Relaxed crystal structures

Cs3Cu3Sb2 (R-3m), relaxed in r2SCAN+rVV10:
{"group": "R-3m", "cell": {"a": 6.52, "c": 21.998}, "sites": [["Cs", "3a", 0, 0, 0], ["Cs", "6c", 0, 0, 0.4146], ["Cu", "9d", 0.5, 0, 0.5], ["Sb", "6c", 0, 0, 0.2415]]}

Rb3Au3P2 (R-3m), relaxed in PBEsol:
{"group": "R-3m", "cell": {"a": 6.268, "c": 19.9}, "sites": [["Rb", "3a", 0, 0, 0], ["Rb", "6c", 0, 0, 0.4117], ["Au", "9d", 0.5, 0, 0.5], ["P", "6c", 0, 0, 0.2449]]}

Cs3Ag3As2 (R-3m), relaxed in PBEsol:
{"group": "R-3m", "cell": {"a": 6.342, "c": 21.844}, "sites": [["Cs", "3a", 0, 0, 0], ["Cs", "6c", 0, 0, 0.4093], ["Ag", "9d", 0.5, 0, 0.5], ["As", "6c", 0, 0, 0.246]]}

K3Au3P2 (R-3m), relaxed in PBEsol:
{"group": "R-3m", "cell": {"a": 6.071, "c": 19.543}, "sites": [["K", "3a", 0, 0, 0], ["K", "6c", 0, 0, 0.412], ["Au", "9d", 0.5, 0, 0.5], ["P", "6c", 0, 0, 0.2501]]}

Cs3Ag3Sb2 (R-3m), relaxed in PBEsol:
{"group": "R-3m", "cell": {"a": 6.564, "c": 22.904}, "sites": [["Cs", "3a", 0, 0, 0], ["Cs", "6c", 0, 0, 0.4138], ["Ag", "9d", 0.5, 0, 0.5], ["Sb", "6c", 0, 0, 0.2495]]}
